Relaxed structures from a DFT study of interstitial H at the 90° Shockley partial in Si (Fd-3m)

They can include metastable forms and reference structures, such as a clean host or a free molecule. Learned potentials proposed many of the starting structures, and made any amorphous part.

The defect in the dipole's cell (HSi576, net moment 1 μB), relaxed in r2SCAN:
577
Lattice="18.8602 -18.9094 0.0129 21.0645 18.9094 -0.0214 0 0 15.3992" pbc="T T T"
Si 19.643 -16.152 0.024
Si 21.83 -15.352 0.023
Si 15.073 -12.995 0.02
Si 21.735 -12.997 0.015
Si 17.294 -12.202 0.02
Si 23.918 -12.173 0.011
Si 10.549 -9.872 0.02
Si 17.261 -9.837 0.014
Si 23.885 -9.835 0.005
Si 19.486 -9.052 0.01
Si 19.516 -6.692 0.008
Si 28.298 -5.999 0.013
Si 8.259 -5.887 0.012
Si 15.068 -5.897 0.005
Si 21.743 -5.902 0.003
Si 28.319 -3.678 0.01
Si 34.8 -3.617 0.002
Si 8.185 -3.513 0.001
Si 15.165 -3.531 0.002
Si 21.848 -3.543 0.001
Si 3.682 -2.76 0.024
Si 17.438 -2.756 0.001
Si 17.734 -0.406 0.008
Si 36.693 -0.406 -0.003
Si 1.095 0.396 0.038
Si 20.257 2.748 0.001
Si 34.012 2.718 0.022
Si 7.342 2.789 0.002
Si 13.744 2.895 0.014
Si 29.329 3.422 0.027
Si 22.508 3.541 -0.001
Si 15.953 3.608 0.003
Si 36.226 3.55 0.013
Si 29.362 5.821 0.014
Si 16.014 5.943 0.005
Si 22.616 5.9 0
Si 31.611 6.634 0.006
Si 18.225 6.712 -0.001
Si 24.861 6.674 0.002
Si 24.892 9.041 0.002
Si 18.246 9.059 0.003
Si 13.844 9.835 0.019
Si 20.454 9.85 -0.002
Si 27.128 9.824 0.013
Si 13.817 12.171 0.046
Si 20.421 12.205 -0.001
Si 27.103 12.2 0.003
Si 16.011 12.954 -0.004
Si 22.631 12.993 -0.003
Si 22.538 15.352 -0.002
Si 18.1 16.14 0.001
Si 30.506 -2.928 0.084
Si 3.358 -0.4 0.086
Si 7.633 0.426 0.074
Si 30.312 -0.638 0.212
Si 13.347 0.613 0.261
Si 11.135 0.616 1.255
Si 11.718 -3.426 1.806
Si 10.579 2.868 1.759
Si 18.427 -12.986 1.942
Si 25.026 -12.96 1.922
Si 13.901 -12.257 1.945
Si 20.633 -12.198 1.938
Si 13.893 -9.864 1.933
Si 20.596 -9.842 1.933
Si 27.188 -9.817 1.902
Si 16.132 -9.063 1.941
Si 29.409 -9.093 1.922
Si 9.43 -9.046 1.944
Si 22.803 -9.044 1.932
Si 29.402 -6.773 1.925
Si 16.164 -6.686 1.94
Si 22.827 -6.693 1.928
Si 9.434 -6.641 1.932
Si 18.411 -5.907 1.935
Si 25.041 -5.913 1.919
Si 11.685 -5.826 1.87
Si 25.131 -3.559 1.917
Si 18.514 -3.543 1.936
Si 20.765 -2.752 1.924
Si 27.348 -2.793 1.934
Si 14.055 -2.702 1.906
Si 33.581 -0.539 1.921
Si 21.035 -0.399 1.909
Si 27.569 -0.424 1.873
Si 23.305 0.389 1.858
Si 37.732 0.408 1.929
Si 23.616 2.737 1.913
Si 4.079 2.76 1.938
Si 16.965 2.757 1.932
Si 32.743 3.37 1.947
Si 19.191 3.547 1.928
Si 25.912 3.483 1.906
Si 6.23 3.607 1.906
Si 12.712 3.731 1.919
Si 32.726 5.79 1.932
Si 19.295 5.903 1.925
Si 25.987 5.861 1.916
Si 12.735 6.038 1.926
Si 14.948 6.744 1.929
Si 21.52 6.697 1.924
Si 8.344 6.769 1.86
Si 28.266 9.023 1.936
Si 14.95 9.072 1.937
Si 21.554 9.057 1.925
Si 23.78 9.844 1.924
Si 17.151 9.85 1.927
Si 17.116 12.193 1.928
Si 23.755 12.209 1.925
Si 19.309 12.991 1.925
Si 25.979 13.006 1.927
Si 19.214 15.342 1.923
Si 21.401 16.143 1.922
Si 21.097 18.503 1.931
Si 16.332 -16.141 1.951
Si 18.532 -15.343 1.951
Si 31.585 -5.958 1.994
Si 31.556 -3.614 2.046
Si 4.835 -3.537 1.952
Si 33.75 -2.869 1.953
Si 7.058 -2.708 1.959
Si 14.527 -0.374 2.006
H 32.131 -0.198 2.004
Si 4.486 0.413 2.006
Si 16.743 0.402 1.956
Si 30.391 2.634 2.005
Si 28.25 6.621 1.953
Si 6.797 -0.341 2.11
Si 29.787 0.333 2.262
Si 11.233 -0.343 3.462
Si 9.47 3.683 3.694
Si 26.088 -9.071 3.834
Si 12.775 -9.034 3.849
Si 26.088 -6.744 3.842
Si 12.79 -6.634 3.825
Si 28.303 -6.042 3.843
Si 28.321 -3.735 3.844
Si 21.841 -3.551 3.846
Si 24.066 -2.762 3.839
Si 10.658 -2.65 3.754
Si 24.271 -0.408 3.822
Si 26.483 0.365 3.772
Si 34.493 0.388 3.848
Si 20.268 2.749 3.85
Si 13.685 2.783 3.824
Si 22.519 3.54 3.838
Si 36.237 3.552 3.85
Si 22.626 5.904 3.843
Si 9.451 6.008 3.762
Si 18.207 6.69 3.849
Si 24.874 6.681 3.838
Si 11.644 6.773 3.848
Si 18.236 9.041 3.848
Si 24.909 9.057 3.843
Si 20.413 12.194 3.85
Si 27.146 12.249 3.847
Si 22.621 12.984 3.849
Si 22.522 15.341 3.848
Si 19.653 -16.145 3.877
Si 21.837 -15.342 3.874
Si 15.08 -12.997 3.866
Si 21.737 -12.992 3.864
Si 17.3 -12.204 3.866
Si 23.928 -12.195 3.857
Si 10.547 -9.876 3.865
Si 23.889 -9.852 3.852
Si 17.266 -9.842 3.861
Si 19.489 -9.057 3.858
Si 19.518 -6.699 3.855
Si 15.051 -5.871 3.863
Si 21.74 -5.905 3.852
Si 8.321 -5.807 3.865
Si 34.825 -3.616 3.888
Si 15.124 -3.494 3.868
Si 8.31 -3.391 3.856
Si 3.658 -2.767 3.869
Si 17.417 -2.743 3.862
Si 3.342 -0.406 3.876
Si 17.715 -0.393 3.918
Si 36.721 -0.405 3.873
Si 1.112 0.405 3.859
Si 13.43 0.425 3.899
Si 19.984 0.397 3.866
Si 26.981 2.689 3.867
Si 34.024 2.722 3.856
Si 7.297 2.891 3.858
Si 15.9 3.556 3.852
Si 29.357 5.808 3.906
Si 15.991 5.909 3.853
Si 31.608 6.628 3.858
Si 11.639 9.092 3.853
Si 13.851 9.834 3.863
Si 20.445 9.838 3.85
Si 27.149 9.856 3.852
Si 13.833 12.162 3.884
Si 16.024 12.955 3.866
Si 18.122 16.14 3.857
Si 30.454 -2.868 4.001
Si 29.326 3.404 3.959
Si 7.706 0.601 4.126
Si 29.912 -0.621 4.486
Si 9.909 0.607 5.125
Si 27.696 -0.614 5.498
Si 10.447 2.851 5.627
Si 11.708 -3.436 5.739
Si 8.358 6.748 5.711
Si 16.32 -16.147 5.805
Si 18.523 -15.349 5.803
Si 18.422 -12.992 5.795
Si 25.025 -12.945 5.795
Si 13.945 -12.204 5.789
Si 20.629 -12.204 5.791
Si 13.915 -9.83 5.773
Si 20.589 -9.849 5.786
Si 27.194 -9.828 5.754
Si 9.428 -9.051 5.79
Si 22.796 -9.058 5.777
Si 29.399 -9.063 5.786
Si 16.15 -9.047 5.783
Si 16.178 -6.68 5.778
Si 22.815 -6.712 5.777
Si 29.396 -6.741 5.79
Si 9.432 -6.649 5.787
Si 31.601 -5.996 5.827
Si 18.421 -5.905 5.779
Si 25.026 -5.942 5.767
Si 11.679 -5.834 5.764
Si 4.819 -3.554 5.785
Si 25.086 -3.606 5.767
Si 18.526 -3.546 5.776
Si 27.297 -2.895 5.752
Si 20.774 -2.751 5.773
Si 33.713 -2.796 5.789
Si 7.028 -2.711 5.774
Si 14.015 -2.696 5.816
Si 21.047 -0.401 5.786
Si 33.46 -0.431 5.752
Si 4.322 0.407 5.83
Si 16.584 0.409 5.842
Si 23.281 0.404 5.765
Si 37.788 0.412 5.783
Si 4.083 2.772 5.788
Si 16.952 2.751 5.78
Si 23.594 2.752 5.773
Si 19.186 3.541 5.772
Si 25.87 3.525 5.769
Si 32.869 3.512 5.798
Si 6.239 3.629 5.802
Si 12.659 3.584 5.752
Si 12.704 5.929 5.758
Si 19.293 5.9 5.773
Si 25.97 5.89 5.773
Si 32.788 5.883 5.781
Si 14.913 6.703 5.775
Si 21.521 6.688 5.769
Si 28.228 6.659 5.798
Si 14.933 9.044 5.785
Si 21.554 9.048 5.772
Si 28.257 9.045 5.782
Si 17.144 9.817 5.775
Si 23.78 9.831 5.771
Si 17.123 12.158 5.777
Si 23.75 12.197 5.771
Si 19.31 12.983 5.778
Si 25.971 12.991 5.771
Si 19.225 15.338 5.78
Si 21.413 16.143 5.78
Si 21.163 18.512 5.787
Si 31.582 -3.673 5.87
Si 6.53 -0.376 5.886
Si 14.262 -0.334 5.945
Si 30.645 2.676 5.869
Si 31.256 0.368 6.122
Si 9.814 -0.375 7.31
Si 26.756 0.331 7.507
Si 10.407 -2.683 7.597
Si 24.437 -0.41 7.623
Si 9.465 3.675 7.586
Si 9.442 5.998 7.638
Si 19.652 -16.148 7.731
Si 21.838 -15.346 7.726
Si 15.075 -12.995 7.72
Si 21.743 -12.989 7.716
Si 17.296 -12.201 7.721
Si 23.926 -12.16 7.712
Si 10.548 -9.866 7.718
Si 17.262 -9.836 7.714
Si 23.899 -9.819 7.705
Si 12.784 -9.053 7.699
Si 19.487 -9.051 7.71
Si 26.106 -9.038 7.68
Si 12.812 -6.668 7.676
Si 19.516 -6.691 7.708
Si 26.125 -6.698 7.691
Si 8.258 -5.886 7.711
Si 15.067 -5.896 7.705
Si 21.743 -5.902 7.702
Si 28.338 -5.932 7.71
Si 28.382 -3.587 7.712
Si 34.812 -3.633 7.692
Si 8.185 -3.512 7.701
Si 15.164 -3.53 7.702
Si 21.847 -3.543 7.7
Si 3.684 -2.76 7.728
Si 17.437 -2.755 7.701
Si 24.081 -2.753 7.688
Si 17.732 -0.405 7.71
Si 36.738 -0.411 7.694
Si 19.969 0.4 7.692
Si 34.524 0.367 7.656
Si 20.256 2.749 7.701
Si 27.022 2.69 7.652
Si 34.024 2.704 7.726
Si 7.341 2.789 7.703
Si 13.744 2.894 7.713
Si 29.333 3.432 7.722
Si 22.506 3.543 7.699
Si 15.951 3.609 7.701
Si 36.233 3.55 7.716
Si 29.361 5.828 7.709
Si 16.013 5.945 7.701
Si 22.615 5.902 7.7
Si 31.609 6.643 7.701
Si 11.646 6.74 7.677
Si 18.225 6.712 7.7
Si 24.86 6.675 7.701
Si 24.891 9.042 7.701
Si 11.642 9.062 7.682
Si 18.246 9.058 7.704
Si 13.848 9.825 7.714
Si 20.455 9.847 7.699
Si 27.127 9.825 7.709
Si 13.826 12.157 7.741
Si 20.423 12.202 7.703
Si 27.102 12.201 7.701
Si 16.02 12.941 7.691
Si 22.633 12.991 7.7
Si 22.541 15.349 7.704
Si 18.109 16.133 7.699
Si 30.597 -2.854 7.826
Si 3.373 -0.399 7.801
Si 1.121 0.402 7.767
Si 7.631 0.426 7.775
Si 13.347 0.612 7.96
Si 31.145 -0.609 8.313
Si 11.135 0.616 8.954
Si 33.327 -0.605 9.399
Si 11.718 -3.425 9.506
Si 27.584 -0.427 9.549
Si 10.579 2.867 9.458
Si 18.425 -12.989 9.643
Si 25.026 -12.96 9.622
Si 13.897 -12.256 9.642
Si 20.632 -12.198 9.638
Si 13.892 -9.863 9.632
Si 20.597 -9.842 9.632
Si 27.185 -9.821 9.601
Si 16.131 -9.063 9.64
Si 29.403 -9.099 9.617
Si 9.43 -9.042 9.643
Si 22.804 -9.043 9.631
Si 29.396 -6.78 9.62
Si 16.164 -6.686 9.64
Si 22.83 -6.692 9.626
Si 9.434 -6.639 9.631
Si 18.41 -5.907 9.634
Si 25.045 -5.91 9.616
Si 11.685 -5.825 9.57
Si 25.133 -3.558 9.614
Si 18.514 -3.543 9.635
Si 33.745 -2.896 9.632
Si 20.764 -2.751 9.623
Si 27.349 -2.786 9.635
Si 14.054 -2.701 9.607
Si 21.043 -0.399 9.607
Si 23.316 0.389 9.556
Si 37.714 0.401 9.645
Si 23.618 2.738 9.61
Si 4.081 2.759 9.641
Si 16.964 2.759 9.632
Si 32.733 3.383 9.634
Si 19.191 3.548 9.629
Si 25.912 3.484 9.605
Si 6.231 3.607 9.608
Si 12.712 3.729 9.617
Si 32.721 5.799 9.623
Si 19.295 5.904 9.627
Si 25.987 5.863 9.615
Si 12.735 6.036 9.624
Si 28.248 6.63 9.648
Si 14.949 6.74 9.628
Si 21.52 6.697 9.625
Si 8.343 6.766 9.559
Si 28.265 9.028 9.633
Si 14.952 9.066 9.636
Si 21.554 9.056 9.627
Si 17.151 9.85 9.629
Si 23.78 9.843 9.625
Si 17.114 12.193 9.632
Si 23.756 12.207 9.628
Si 19.307 12.988 9.627
Si 25.98 13.004 9.629
Si 19.209 15.338 9.626
Si 21.397 16.141 9.625
Si 21.087 18.5 9.644
Si 16.329 -16.148 9.654
Si 18.529 -15.345 9.653
Si 31.59 -6.02 9.702
Si 4.836 -3.539 9.655
Si 7.059 -2.709 9.66
Si 14.526 -0.373 9.707
Si 4.494 0.413 9.718
Si 16.742 0.404 9.657
Si 30.378 2.651 9.706
Si 31.574 -3.698 9.754
Si 6.802 -0.342 9.815
Si 29.783 0.347 9.928
Si 11.233 -0.343 11.162
Si 34.244 0.33 11.428
Si 9.47 3.681 11.394
Si 26.086 -9.072 11.532
Si 12.775 -9.033 11.548
Si 26.086 -6.745 11.54
Si 12.791 -6.633 11.525
Si 28.3 -6.044 11.539
Si 21.739 -5.906 11.549
Si 28.322 -3.737 11.541
Si 21.842 -3.551 11.543
Si 24.067 -2.76 11.535
Si 10.658 -2.65 11.454
Si 24.294 -0.406 11.516
Si 36.561 -0.418 11.512
Si 26.519 0.356 11.471
Si 20.27 2.748 11.549
Si 33.985 2.7 11.536
Si 13.685 2.783 11.525
Si 22.522 3.539 11.537
Si 36.21 3.529 11.544
Si 22.627 5.902 11.543
Si 9.45 6.005 11.46
Si 24.875 6.679 11.538
Si 11.643 6.769 11.546
Si 11.636 9.087 11.549
Si 24.91 9.056 11.544
Si 27.147 12.248 11.548
Si 22.519 15.34 11.549
Si 18.101 16.145 11.55
Si 19.649 -16.148 11.578
Si 21.834 -15.344 11.575
Si 15.064 -13.014 11.562
Si 21.734 -12.994 11.564
Si 17.287 -12.215 11.564
Si 23.926 -12.196 11.556
Si 10.546 -9.872 11.563
Si 17.26 -9.85 11.559
Si 23.887 -9.853 11.552
Si 19.485 -9.062 11.556
Si 19.516 -6.702 11.553
Si 15.052 -5.87 11.563
Si 8.322 -5.808 11.566
Si 34.805 -3.607 11.59
Si 15.125 -3.493 11.567
Si 8.312 -3.393 11.557
Si 3.655 -2.769 11.57
Si 17.417 -2.742 11.562
Si 3.336 -0.409 11.581
Si 17.718 -0.392 11.616
Si 1.101 0.401 11.566
Si 13.429 0.426 11.599
Si 19.989 0.397 11.564
Si 26.98 2.69 11.565
Si 7.298 2.89 11.558
Si 29.311 3.431 11.65
Si 15.9 3.557 11.553
Si 29.352 5.826 11.601
Si 15.991 5.909 11.555
Si 31.606 6.634 11.554
Si 18.206 6.692 11.551
Si 18.234 9.043 11.551
Si 13.854 9.813 11.568
Si 20.443 9.839 11.552
Si 27.15 9.855 11.553
Si 13.835 12.134 11.595
Si 20.41 12.195 11.553
Si 16.012 12.959 11.565
Si 22.619 12.983 11.55
Si 30.458 -2.875 11.671
Si 7.712 0.601 11.828
Si 29.896 -0.615 12.099
Si 9.913 0.608 12.827
Si 27.723 -0.622 13.221
Si 10.448 2.852 13.328
Si 11.709 -3.436 13.439
Si 37.683 0.393 13.438
Si 8.356 6.743 13.41
Si 16.298 -16.156 13.496
Si 18.508 -15.358 13.499
Si 18.412 -12.999 13.493
Si 25.022 -12.948 13.494
Si 13.94 -12.208 13.487
Si 20.621 -12.21 13.489
Si 20.584 -9.854 13.484
Si 13.914 -9.832 13.472
Si 27.189 -9.835 13.453
Si 9.429 -9.053 13.492
Si 22.791 -9.062 13.476
Si 29.396 -9.074 13.483
Si 16.149 -9.049 13.482
Si 29.384 -6.755 13.487
Si 9.434 -6.651 13.488
Si 16.178 -6.682 13.477
Si 22.81 -6.715 13.474
Si 31.589 -6.01 13.522
Si 18.422 -5.906 13.477
Si 25.019 -5.945 13.465
Si 11.68 -5.834 13.464
Si 31.556 -3.69 13.548
Si 4.82 -3.555 13.484
Si 25.082 -3.606 13.463
Si 18.528 -3.547 13.474
Si 27.295 -2.905 13.45
Si 20.777 -2.752 13.472
Si 33.682 -2.799 13.498
Si 7.028 -2.712 13.473
Si 14.016 -2.696 13.516
Si 21.056 -0.402 13.481
Si 33.383 -0.442 13.468
Si 4.325 0.405 13.527
Si 16.585 0.408 13.541
Si 23.292 0.402 13.459
Si 4.082 2.769 13.486
Si 16.953 2.751 13.48
Si 23.597 2.75 13.472
Si 19.188 3.54 13.471
Si 25.871 3.522 13.471
Si 32.855 3.511 13.486
Si 6.238 3.627 13.501
Si 12.66 3.585 13.452
Si 12.703 5.93 13.458
Si 19.294 5.899 13.473
Si 25.971 5.889 13.474
Si 32.783 5.882 13.477
Si 14.914 6.701 13.48
Si 21.522 6.687 13.47
Si 28.228 6.66 13.503
Si 14.933 9.041 13.494
Si 21.554 9.048 13.472
Si 28.258 9.045 13.485
Si 17.14 9.824 13.477
Si 23.78 9.831 13.471
Si 17.114 12.168 13.479
Si 23.75 12.196 13.47
Si 19.301 12.99 13.476
Si 25.972 12.99 13.471
Si 19.211 15.347 13.476
Si 21.401 16.145 13.475
Si 21.095 18.508 13.463
Si 6.532 -0.377 13.585
Si 14.263 -0.334 13.644
Si 30.621 2.7 13.55
Si 31.188 0.39 13.728
Si 9.816 -0.375 15.01
Si 26.756 0.325 15.217
Si 10.408 -2.683 15.297
Si 24.434 -0.408 15.33
Si 9.466 3.676 15.286
Si 9.442 5.999 15.338
Si 12.784 -9.056 15.399
Si 26.089 -9.064 15.379
Si 12.812 -6.67 15.375
Si 26.091 -6.734 15.391
Si 24.081 -2.752 15.388
Si 19.972 0.398 15.388
Si 34.465 0.379 15.363
Si 27.018 2.684 15.356
Si 11.646 6.741 15.378
Si 11.641 9.064 15.383
